Relaxed structures: I4/mmm In(001) on P4/mbm Hf3Ge2(100)

5 cells of In(001) on 2 of Hf3Ge2(100), with [2-10] along [010]; the film is strained by −0.4% and −4.1% in the plane and +5.0% along its normal. The learned potential PET-MAD placed the film on the substrate, for up to three pairs of terminations. DFT then relaxed up to 6 Å on each side of the interface, with the rest of the substrate held and the rest of the film rigid, and the same atoms of each slab alone.

The interface (Ge16Hf24In25), relaxed in r2SCAN+rVV10:
65
Lattice="0 7.0883 0 -7.3683 0 0 0 0 38.4" pbc="T T F"
Ge -3.684 2.689 6.829
Ge 0 2.689 6.829
Hf -5.527 4.573 7.266
Hf -1.843 4.573 7.266
Hf -5.528 1.265 8.231
Hf -1.844 1.265 8.231
Ge -3.684 6.18 8.419
Ge 0 6.18 8.419
Hf -7.367 3.55 9.484
Hf -3.683 3.55 9.484
Ge -3.684 0.92 10.349
Ge 0 0.92 10.349
Hf -5.527 5.891 10.606
Hf -1.842 5.891 10.606
Hf -5.526 2.339 11.776
Hf -1.842 2.339 11.776
Ge -3.684 4.47 12.056
Ge 0 4.47 12.056
Hf -3.684 0 12.981
Hf 0 0 12.981
Ge -3.684 2.619 13.906
Ge 0 2.619 13.906
Hf -5.526 4.749 14.186
Hf -1.842 4.749 14.186
Hf -5.526 1.206 15.342
Hf -1.84 1.219 15.349
Ge -7.363 6.161 15.615
Ge -3.688 6.16 15.617
Hf -7.332 3.55 16.53
Hf -3.717 3.55 16.524
Ge -7.32 0.936 17.5
Ge -3.726 0.944 17.482
Hf -1.835 5.936 17.729
Hf -5.525 5.881 17.773
Hf -1.839 2.34 18.797
Hf -5.522 2.372 18.976
Ge -3.599 4.468 19.117
Ge -0.068 4.473 19.13
Hf -3.487 0.022 20.072
Hf -0.206 0.002 20.128
In -5.505 4.997 21.084
In -0.388 2.809 21.445
In -3.327 2.873 21.43
In -5.473 0.946 22.129
In -1.965 6.21 22.491
In -6.707 5.409 23.929
In -2.084 3.771 24.236
In -0.466 1.223 24.276
In -5.023 2.918 24.488
In -3.909 6.887 24.651
In -6.19 0.808 27.103
In -3.243 2.226 27.103
In -0.295 3.644 27.103
In -4.716 5.061 27.103
In -1.769 6.479 27.103
In -3.98 0.093 29.533
In -1.032 1.51 29.533
In -5.453 2.928 29.533
In -2.506 4.346 29.533
In -6.927 5.763 29.533
In -6.191 0.807 31.972
In -3.243 2.224 31.972
In -0.296 3.642 31.972
In -4.717 5.06 31.972
In -1.77 6.477 31.972

The strained slab of I4/mmm In(001) alone (In25), relaxed in r2SCAN+rVV10:
25
Lattice="0 7.0883 0 -7.3683 0 0 0 0 23.04" pbc="T T F"
In -5.962 0.694 6.411
In -3.013 2.112 6.409
In -0.068 3.53 6.409
In -4.489 4.946 6.411
In -1.542 6.365 6.411
In -0.797 1.397 8.923
In -5.218 2.814 8.922
In -2.271 4.232 8.925
In -6.691 5.65 8.923
In -3.744 7.068 8.922
In -5.967 0.711 11.516
In -3.02 2.128 11.516
In -0.072 3.546 11.516
In -4.494 4.964 11.516
In -1.546 6.381 11.516
In -0.809 1.413 13.946
In -5.23 2.83 13.946
In -2.283 4.248 13.946
In -6.704 5.666 13.946
In -3.757 7.083 13.946
In -5.968 0.709 16.385
In -3.02 2.127 16.385
In -0.073 3.545 16.385
In -4.494 4.962 16.385
In -1.546 6.38 16.385

The interface (Ge16Hf24In25), relaxed in r2SCAN+rVV10:
65
Lattice="0 7.0883 0 -7.3683 0 0 0 0 38.4" pbc="T T F"
Hf -3.686 0.029 6.809
Hf -0.002 0.029 6.809
Ge -3.687 2.677 7.569
Ge -0.002 2.677 7.569
Hf -5.529 4.726 7.913
Hf -1.845 4.726 7.913
Hf -5.528 1.21 9.018
Hf -1.844 1.21 9.018
Ge -3.684 6.151 9.33
Ge 0 6.151 9.33
Hf -3.685 3.542 10.249
Hf -0.001 3.542 10.249
Ge -3.684 0.924 11.171
Ge 0.001 0.924 11.171
Hf -5.527 5.89 11.46
Hf -1.843 5.89 11.46
Hf -5.526 2.339 12.584
Hf -1.842 2.339 12.584
Ge -3.684 4.47 12.864
Ge 0 4.47 12.864
Hf -3.684 0 13.789
Hf 0 0 13.789
Ge -3.684 2.619 14.714
Ge 0 2.619 14.714
Hf -1.845 4.747 14.994
Hf -5.523 4.753 14.997
Hf -5.515 1.193 16.146
Hf -1.857 1.201 16.153
Ge -3.683 6.171 16.419
Ge -0.002 6.163 16.415
Hf -7.358 3.533 17.338
Hf -3.691 3.529 17.332
Ge -3.722 0.924 18.338
Ge -7.357 0.953 18.254
Hf -5.527 5.879 18.57
Hf -1.835 5.926 18.571
Hf -1.867 2.366 19.662
Hf -5.513 2.474 19.688
Ge -0.055 4.414 19.922
Ge -3.614 4.457 19.9
In -7.095 0.174 20.991
In -2.507 6.524 21.706
In -5.319 5.07 22.035
In -3.731 2.238 22.235
In -0.576 2.938 22.387
In -0.136 5.816 24.137
In -4.58 0.037 24.501
In -3.005 4.431 24.452
In -1.655 1.298 24.728
In -5.941 2.962 24.664
In -6.339 0.325 27.303
In -3.391 1.742 27.303
In -0.444 3.16 27.303
In -4.865 4.577 27.303
In -1.918 5.995 27.303
In -1.181 1.026 29.733
In -5.602 2.444 29.733
In -2.655 3.862 29.733
In -7.076 5.279 29.733
In -4.128 6.697 29.733
In -6.339 0.323 32.173
In -3.392 1.741 32.173
In -0.445 3.158 32.173
In -4.865 4.576 32.173
In -1.918 5.994 32.173
